Relaxed surfaces of Mg5Rb2B4N8 (C2/c)

Miller indices refer to the conventional cell with roughly a = 9.3 Å, b = 5.6 Å, c = 23.8 Å, beta = 95.7°. A slab's termination, or an adsorbate's site, needn't be the most stable one. Unless it was free, the lattice is the bulk crystal's, which may come from another functional.

A (112) slab (24 B, 30 Mg, 48 N and 12 Rb atoms), relaxed in r2SCAN with the first 48 atoms held:
114
Lattice="5.4069 0 0 -1.7812 25.7822 0 0 0 29.608" pbc="T T F"
B 0.244 17.002 12.208
N 1.582 1.05 12.29
N -0.199 3.991 12.472
Mg 1.226 5.493 12.558
Mg 2.909 17.926 12.596
Mg 1.633 12.203 12.71
Mg 3.575 25.552 12.671
N 3.058 13.706 12.796
N 1.277 16.646 12.977
B 2.614 0.694 13.059
B 4.288 13.487 13.268
Rb 4.072 7.357 13.619
N 0.114 13.195 13.696
Rb 0.412 20.202 13.719
N -1.577 23.741 13.659
N 3.639 0.256 13.798
Mg 1.547 14.743 13.816
N 1.777 10.682 14.019
B -0.505 23.379 14.354
B 2.969 10.403 14.535
Mg -0.225 4.112 14.577
N 1.217 5.662 14.586
N 3.007 18.537 14.62
Mg 2.144 24.185 14.662
Mg 1.446 17.272 14.946
N 4.154 10.013 15.022
Mg 0.188 11.562 15.031
N 0.582 22.92 14.988
B 2.402 5.272 15.073
B 4.094 18.078 15.254
N 3.594 4.993 15.589
Mg 3.823 0.932 15.792
N 1.731 15.419 15.81
N -0.15 2.48 15.912
N -0.241 17.716 15.949
Rb 3.178 21.255 15.889
Rb 1.299 8.318 15.989
B 1.083 2.187 16.34
B 2.756 14.981 16.549
N 2.313 24.811 16.631
N 2.312 1.969 16.812
Mg 3.738 3.471 16.898
Mg 0.014 15.905 16.937
Mg 0.68 23.531 17.012
Mg 4.145 10.182 17.05
N 0.163 11.684 17.136
N 3.788 14.625 17.318
B 3.345 24.454 17.4
Mg -0.657 13.981 8.507
N 0.577 15.516 8.798
Mg 2.827 2.536 9.02
N 4.091 4.065 9.089
B 1.843 15.241 9.059
N 3.021 0.477 9.34
B -0.197 3.388 9.308
Rb 2.172 8.933 9.322
N 3.116 14.912 9.334
Rb 3.458 22.519 9.341
N 0.883 2.602 9.596
N -0.663 12.388 9.628
Mg -0.886 16.202 9.941
B 2.281 25.708 9.948
B 0.548 12.138 10.138
Mg 1.18 0.649 10.158
Mg 3.163 5.702 10.272
N 4.293 7.443 10.378
N 0.362 20.812 10.448
B 0.134 7.053 10.637
Mg 3.15 13.209 10.646
N 3.297 25.092 10.604
N 1.689 11.809 10.732
Mg -0.988 19.406 10.731
B 1.481 20.193 10.841
N 1.397 6.747 10.974
N 2.563 19.589 11.353
N -0.776 17.49 11.476
Rb 0.726 23.605 11.546
Mg 1.235 2.946 11.621
Rb 4.585 10.018 11.739
N 2.68 4.3 11.839
B 3.928 4.072 12.162
B 1.442 11.603 17.446
N 2.691 11.374 17.769
Rb 0.786 5.657 17.869
Mg 4.135 12.729 17.987
Rb 2.863 17.852 18.062
N -1.041 23.967 18.132
N 1.026 21.867 18.255
N 3.974 8.928 18.634
B 2.108 21.264 18.767
N 3.682 3.866 18.876
Mg -0.83 22.051 18.877
Mg 2.221 2.466 18.962
B -0.17 8.621 18.971
N 0.292 16.365 19.004
N 1.078 8.232 19.23
N 3.227 20.645 19.16
Mg 2.208 9.973 19.336
Mg 4.191 15.026 19.45
B 4.823 3.537 19.47
B 1.309 15.749 19.66
Mg -0.931 25.254 19.667
N 0.626 3.287 19.98
N 4.488 13.072 20.012
N 2.255 0.763 20.275
Rb 3.199 6.742 20.286
B 0.16 12.286 20.3
N 2.35 15.197 20.268
Rb 0.132 18.938 20.267
B 3.527 0.434 20.549
N 1.279 11.609 20.519
Mg 2.544 13.139 20.588
N 4.794 0.158 20.81
Mg 0.62 1.694 21.101

A (112) slab (40 B, 50 Mg, 80 N and 20 Rb atoms), relaxed in r2SCAN with the first 48 atoms held:
190
Lattice="5.4069 0 0 -1.7812 25.7822 0 0 0 38.2889" pbc="T T F"
B 2.756 14.981 16.549
N 2.313 24.811 16.631
N 2.312 1.969 16.812
Mg 3.738 3.471 16.898
Mg 0.014 15.905 16.937
Mg 0.68 23.531 17.012
Mg 4.145 10.182 17.05
N 0.163 11.684 17.136
N 3.788 14.625 17.318
B 3.345 24.454 17.4
B 1.393 11.466 17.609
Rb 1.177 5.335 17.96
N 2.625 11.173 18.036
N 0.935 21.719 17.999
Rb 2.923 18.18 18.059
N -1.037 24.017 18.138
Mg 4.059 12.722 18.156
N 4.289 8.66 18.36
B 2.007 21.357 18.695
Mg 2.287 2.091 18.918
N 3.729 3.64 18.927
B 0.073 8.382 18.876
N 0.112 16.515 18.961
Mg -0.752 22.164 19.003
Mg 3.958 15.25 19.286
N 3.094 20.899 19.328
B 4.914 3.25 19.413
N 1.258 7.992 19.362
Mg 2.7 9.541 19.371
B 1.199 16.057 19.594
N 0.699 2.971 19.929
Mg -0.853 24.692 20.133
N 4.243 13.397 20.151
Rb 0.283 19.234 20.23
N 2.362 0.458 20.253
Rb 3.81 6.296 20.329
N 2.271 15.694 20.29
B 3.594 0.166 20.68
B -0.139 12.959 20.889
N -0.582 22.789 20.971
Mg 0.842 1.45 21.239
N 3.043 25.73 21.153
Mg 2.526 13.883 21.277
Mg 1.25 8.16 21.391
Mg 3.192 21.509 21.352
N 2.675 9.663 21.477
N 0.893 12.603 21.658
B 0.45 22.433 21.74
Mg -0.51 13.941 8.574
N 0.699 15.478 8.91
Mg 2.754 2.509 9.066
N 4.057 4.006 9.103
B 1.968 15.187 9.136
N 2.889 0.454 9.236
Rb 2.317 8.748 9.317
Rb 3.352 22.451 9.276
B 5.172 3.349 9.39
N 3.242 14.835 9.377
N -0.537 12.293 9.623
N 0.84 2.593 9.733
B 2.142 25.664 9.837
Mg -0.791 16.162 10.028
Mg 1.069 0.585 10.111
B 0.663 12.005 10.138
Mg 3.281 5.54 10.336
N 0.362 20.826 10.344
N 4.428 7.288 10.473
N 3.153 25.043 10.49
Mg 3.235 13.08 10.61
B 0.274 6.891 10.687
N 1.793 11.642 10.74
Mg -0.968 19.424 10.712
B 1.471 20.191 10.732
N 1.542 6.568 10.987
N 2.552 19.579 11.231
N -0.731 17.535 11.503
Rb 0.621 23.548 11.515
Rb 4.703 9.913 11.737
Mg 1.243 2.8 11.776
N 2.812 4.079 11.96
N 1.462 0.794 12.235
B 0.302 17.063 12.233
B 4.055 3.946 12.372
Mg 2.878 17.976 12.516
Mg 3.399 25.467 12.548
Mg 1.398 5.374 12.601
Mg 1.743 12.062 12.725
N 3.153 13.605 12.709
N -0.084 3.952 12.772
N 1.331 16.618 12.935
B 2.497 0.559 13.036
B 4.386 13.407 13.197
Rb 4.109 7.213 13.535
N 0.212 13.151 13.645
N 3.68 23.623 13.566
Rb 0.691 20.395 13.719
N 3.554 0.215 13.784
Mg 1.646 14.668 13.769
N 1.781 10.593 14.072
B -0.644 23.367 14.299
B 2.998 10.34 14.542
N 3.014 18.576 14.526
N 1.373 5.738 14.655
Mg 2.066 24.176 14.663
Mg -0.079 4.221 14.767
Mg 1.463 17.263 14.914
N 4.197 9.991 15.017
Mg 0.216 11.518 15.031
N 0.438 22.988 14.997
B 2.541 5.356 15.182
B 4.099 18.109 15.169
N 3.721 5.092 15.735
Mg 3.808 0.949 15.757
N 1.747 15.424 15.786
N -0.159 2.465 15.949
N -0.258 17.711 15.883
Rb 1.3 8.293 16.028
Rb 3.394 21.264 15.99
B 1.074 2.172 16.361
B 3.913 9.46 21.927
Rb 3.687 3.339 22.261
N -0.261 9.167 22.34
Rb -0.188 16.15 22.299
N 3.464 19.703 22.406
Mg 1.179 10.683 22.532
N 1.459 21.99 22.503
N 1.267 6.539 22.554
B 2.446 6.275 23.107
B -0.894 19.305 23.12
Mg 4.771 0.114 23.258
N 0.79 1.641 23.272
N 2.768 14.426 23.292
Mg 1.743 20.151 23.375
Mg -0.341 7.41 23.522
N 3.615 5.894 23.634
Mg 1.14 13.238 23.626
B 1.989 1.292 23.747
N 0.192 18.838 23.763
B 3.85 14.047 23.99
N 3.206 1.039 24.217
N 1.433 11.417 24.505
Mg 1.56 22.745 24.52
Rb 2.515 17.019 24.57
N 2.994 24.263 24.644
N -0.475 13.791 24.723
Rb 0.878 4.418 24.753
B -1.18 24.006 25.092
B 2.49 11.073 25.253
N 1.875 20.796 25.354
N -0.336 7.68 25.517
N 0.053 23.809 25.58
Mg 1.463 25.352 25.564
Mg 3.589 6.258 25.688
Mg -0.193 11.947 25.741
Mg 0.327 19.438 25.773
B 0.932 7.685 25.917
N 3.526 10.838 26.054
B 2.904 20.351 26.056
N 2.175 7.553 26.329
Mg 3.744 8.832 26.513
Rb 0.284 1.718 26.552
Rb 2.585 13.866 26.774
N 3.937 19.878 26.786
N 0.654 17.835 27.058
N 3.445 5.063 27.302
N 1.413 25.772 27.548
B 4.713 4.74 27.602
B 1.735 17.223 27.557
Mg -1.233 17.99 27.577
Mg -0.029 24.333 27.679
N 0.559 4.343 27.816
N 0.053 12.371 27.799
N 2.844 16.588 27.945
Mg 1.707 6.091 27.953
Mg 3.918 11.047 28.178
B 2.543 25.409 28.151
Mg -1.41 21.251 28.261
B 1.064 11.75 28.452
N 4.148 9.039 28.556
N -1.664 25.121 28.666
B -0.185 8.283 28.899
N -0.036 22.579 28.912
Rb 2.67 2.884 28.972
Rb -0.147 14.962 29.013
N 2.098 11.178 29.053
N 0.93 7.626 29.186
Mg 2.233 9.123 29.223
B 1.238 22.227 29.153
N 2.507 21.936 29.379
Mg 3.716 23.472 29.715

A (11-1) slab (24 B, 30 Mg, 48 N and 12 Rb atoms), relaxed in r2SCAN with the first 56 atoms held:
114
Lattice="5.4069 0 0 0.3471 23.6293 0 0 0 31.5578" pbc="T T F"
N 5.259 2.988 12.356
N 4.243 20.105 12.441
N 1.582 5.471 12.686
B 2.402 10.527 12.681
Rb 5.088 0.02 12.796
Mg 5.182 9.287 12.907
Mg 2.526 21.132 13.113
N 3.594 10.578 13.266
B 5.268 20.147 13.298
B 2.614 5.597 13.524
N 4.289 15.166 13.556
Mg 5.356 4.612 13.709
Mg 2.7 16.458 13.915
Rb 2.447 2.095 14.026
B 5.48 15.218 14.141
N 0.893 20.274 14.136
N 3.639 5.639 14.381
N 2.624 22.757 14.465
N 1.258 15.16 14.762
N 5.257 8.66 14.92
Rb 1.177 12.171 15.055
Mg 3.738 10.03 15.196
B 3.711 22.723 15.247
B 1.083 8.651 15.438
Mg 1.062 21.88 15.434
N 0.204 3.645 15.531
N 2.675 17.72 15.605
Mg 3.823 7.302 15.673
Mg 1.164 19.148 15.885
N 2.312 8.73 15.953
N 4.783 22.804 16.027
Mg 3.925 4.569 16.124
B 3.904 17.798 16.12
B 1.277 3.726 16.311
Mg 1.25 16.419 16.361
Rb 3.81 14.279 16.503
N 5.137 17.79 16.637
N 3.729 11.289 16.796
N 2.363 3.693 17.092
N 1.348 20.81 17.177
N 4.094 6.176 17.422
B 4.914 11.232 17.417
Rb 2.193 0.725 17.532
Mg 2.287 9.992 17.643
Mg 5.038 21.837 17.849
N 0.699 11.283 18.002
B 2.373 20.852 18.034
B 5.126 6.302 18.26
N 1.393 15.871 18.292
Mg 2.461 5.317 18.445
Mg 5.212 17.163 18.651
Rb 4.959 2.8 18.762
B 2.585 15.923 18.877
N 3.405 20.979 18.872
N 0.744 6.344 19.117
N 5.135 23.462 19.201
N 4.695 4.021 8.136
Rb 4.796 1.199 8.564
B 0.266 4.526 8.845
N 1.856 14.36 8.984
Mg 3.099 4.161 9.216
Mg 0.304 15.396 9.367
B 3.061 14.378 9.488
N 1.291 4.947 9.648
N 5.362 22.34 9.827
Rb 4.24 11.457 10.094
N 4.244 14.286 10.148
N 2.801 7.901 10.317
B 1.056 21.995 10.471
B 4.048 7.952 10.731
Mg 1.434 9.178 10.688
Mg 3.934 21.405 10.695
N 3.08 2.817 10.822
Mg 1.353 6.521 10.897
N 5.551 16.973 10.868
N 5.302 8.069 11.194
N 2.11 21.712 11.248
Mg 1.391 3.778 11.341
B 1.383 17.061 11.375
B 4.181 2.928 11.56
Mg 4.11 15.608 11.62
Mg 4.158 18.324 11.586
Rb 1.43 13.507 11.876
N 2.61 17.046 11.905
N 1.221 10.619 12.05
N 3.766 15.831 19.508
N 2.377 9.404 19.653
Rb 3.557 12.942 19.681
Mg 0.877 10.841 19.938
Mg 0.829 8.125 19.971
B 0.806 23.522 19.998
B 3.604 9.388 20.183
Mg 3.596 22.671 20.217
N 2.878 4.738 20.31
N 5.092 18.38 20.364
N 1.56 0.003 20.736
N 4.843 9.476 20.689
Mg 3.634 19.928 20.66
B 0.939 18.497 20.827
Mg 1.053 5.045 20.863
Mg 3.553 17.271 20.87
B 3.931 4.454 21.087
N 2.186 18.549 21.241
N 0.743 12.163 21.41
Rb 0.747 14.992 21.464
N 5.032 4.109 21.731
N 3.696 21.502 21.909
B 1.926 12.072 22.07
Mg 4.683 11.053 22.191
Mg 1.888 22.288 22.342
N 3.131 12.089 22.574
B 4.721 21.924 22.713
Rb 5.251 1.621 22.994
N 5.699 22.428 23.422

A (11-9) slab (40 B, 50 Mg, 80 N and 20 Rb atoms), relaxed in r2SCAN with the first 126 atoms held:
190
Lattice="5.4069 0 0 -1.1868 47.8765 0 0 0 32.6294" pbc="T T F"
N 0.964 29.682 12.335
N 1.966 0.035 12.379
N 1.504 34.17 12.391
Mg 1.226 8.988 12.643
N 1.217 11.024 12.625
B 2.998 0.775 12.791
Mg 4.207 3.518 12.756
B 1.989 30.386 12.826
Mg 3.191 33.136 12.76
Mg 0.78 27.643 12.861
Mg 0.61 45.902 12.857
B 2.402 11.48 13.05
Rb 1.177 14.363 13.2
N 3.021 31.126 13.238
N 2.296 44.868 13.226
N 4.023 1.479 13.282
N 3.594 11.974 13.366
Rb -0.868 42.73 13.532
N 2.745 7.932 13.559
B 3.368 45.535 13.639
Mg 0.333 0.32 13.684
Mg 2.317 24.44 13.786
N 2.291 26.549 13.82
N 1.857 37.084 13.812
B 3.978 8.336 13.882
N -0.199 8.791 14.135
B 3.521 27.004 14.073
N -0.952 46.132 14.143
Mg -0.225 10.9 14.169
Mg 1.759 35.02 14.271
B 2.944 37.682 14.316
N -0.653 27.408 14.396
Rb 1.773 40.487 14.422
N 3.905 23.366 14.588
N 4.478 4.214 14.717
N 3.476 33.861 14.672
N 4.016 38.348 14.729
Rb 0.915 20.976 14.754
B -0.31 23.86 14.905
Mg 3.738 13.167 14.98
N 3.729 15.202 14.962
B 0.103 4.954 15.129
Mg 1.312 7.697 15.094
Mg 0.295 37.315 15.098
Mg 4.308 2.204 15.194
Mg 3.292 31.822 15.198
B 4.501 34.565 15.163
N 0.875 24.316 15.33
Mg 0.866 26.352 15.312
B 4.914 15.659 15.387
Rb 3.689 18.542 15.538
N 0.588 1.17 15.563
N 1.128 5.658 15.62
N 0.126 35.305 15.575
N 0.699 16.153 15.704
N -0.15 12.11 15.896
Rb 1.644 46.908 15.87
B 1.66 1.837 15.976
Mg 2.845 4.498 16.021
Mg -0.578 28.619 16.123
N 4.369 41.263 16.149
B 1.083 12.515 16.219
N -0.604 30.728 16.157
B 0.626 31.183 16.41
N 2.747 2.435 16.48
N 2.312 12.97 16.472
Mg 2.287 15.079 16.506
Mg 4.271 39.199 16.608
N 1.858 31.587 16.733
B 0.048 41.861 16.653
Rb 4.285 44.666 16.76
N 1.01 27.545 16.926
N 0.581 38.04 17.01
N 1.582 8.392 17.054
Rb 3.427 25.155 17.092
N 1.121 42.527 17.066
B 2.202 28.039 17.242
Mg 0.842 17.346 17.318
N 0.834 19.381 17.3
Mg 3.823 11.876 17.431
Mg 2.807 41.493 17.435
Mg 1.413 6.383 17.532
B 2.614 9.133 17.466
Mg 0.397 36.001 17.536
B 1.606 38.744 17.501
Mg 3.378 30.531 17.649
B 2.018 19.838 17.725
N 3.387 28.495 17.667
N 3.1 5.349 17.9
Rb 0.793 22.721 17.875
N 2.638 39.484 17.913
N 3.639 9.837 17.957
N 3.21 20.332 18.041
Rb -0.065 3.211 18.207
N 2.362 16.289 18.234
B 4.172 6.016 18.313
Mg -0.051 8.677 18.358
Mg 1.933 32.798 18.46
N 1.908 34.907 18.495
N 1.473 45.442 18.487
B 3.594 16.694 18.557
B 3.137 35.362 18.747
N -0.148 6.614 18.818
N 4.824 17.149 18.809
Mg 4.799 19.258 18.844
Mg 1.376 43.378 18.946
B 2.56 46.04 18.991
Rb 2.576 0.968 19.097
N 4.37 35.766 19.071
N 3.522 31.724 19.263
N 3.093 42.218 19.347
N 4.094 12.571 19.391
Rb 0.532 29.334 19.429
N 3.632 46.706 19.404
B -0.694 32.218 19.58
B -0.281 13.312 19.803
Mg 0.928 16.055 19.769
B 4.117 42.923 19.838
Mg -0.088 45.672 19.772
Mg 3.925 10.562 19.869
Mg 2.909 40.18 19.873
N 0.491 32.674 20.005
Mg 0.483 34.71 19.986
N 0.204 9.528 20.238
N 0.744 14.016 20.294
N -0.257 43.663 20.25
Mg 2.067 0.916 8.139
N 2.026 2.888 8.172
B 3.246 3.397 8.349
Rb 1.36 5.814 8.268
N 4.413 3.987 8.583
N 2.144 47.631 9.072
B 4.593 0.124 9.173
N 0.452 0.56 9.28
Mg 0.386 2.679 9.435
Mg 4.27 4.923 10.357
N 4.297 6.933 10.439
N 3.716 43.693 10.354
Mg 0.636 47.243 10.391
Mg 3.495 41.771 10.512
B -0.667 44.491 10.579
B 0.102 7.416 10.698
Rb 3.837 9.972 10.781
N 1.3 7.956 10.918
N 0.386 45.243 10.926
N -0.56 40.406 11.029
B 0.554 41.125 11.193
N 0.292 3.748 11.288
Mg 1.979 43.972 11.33
Rb 2.426 38.782 11.353
N 1.698 41.79 11.463
B 1.525 4.183 11.554
N -0.617 32.806 11.576
N 2.761 4.657 11.751
Mg 2.755 6.764 11.799
B 0.495 33.425 11.959
Rb -0.639 36.12 12.083
Mg -0.596 30.94 12.229
Mg 2.305 12.757 20.4
Rb 2.347 7.577 20.547
B 1.213 10.272 20.671
Mg 4.36 36.934 20.83
N 4.354 39.041 20.878
N 2.325 10.892 21.053
B 0.183 39.515 21.076
N 0.011 1.908 21.167
Rb 4.689 4.916 21.276
N 1.416 39.95 21.342
Mg 3.949 47.602 21.299
B 1.155 2.573 21.437
N 2.269 3.292 21.6
N 0.409 35.742 21.712
N 0.136 46.331 21.703
Rb 3.279 33.726 21.849
B 1.607 36.282 21.932
B 1.188 47.083 22.05
Mg 3.62 1.927 22.118
N 2.819 36.764 22.191
Mg -0.114 44.331 22.238
N 3.399 0.005 22.275
Mg 2.845 38.775 22.272
Mg 1.322 41.018 23.194
N 1.257 43.138 23.349
B 2.522 43.574 23.457
N 3.785 43.943 23.557
N 2.702 39.711 24.046
B 3.869 40.301 24.28
Rb 0.349 37.884 24.362
N -0.317 40.809 24.457
Mg -0.358 42.781 24.49
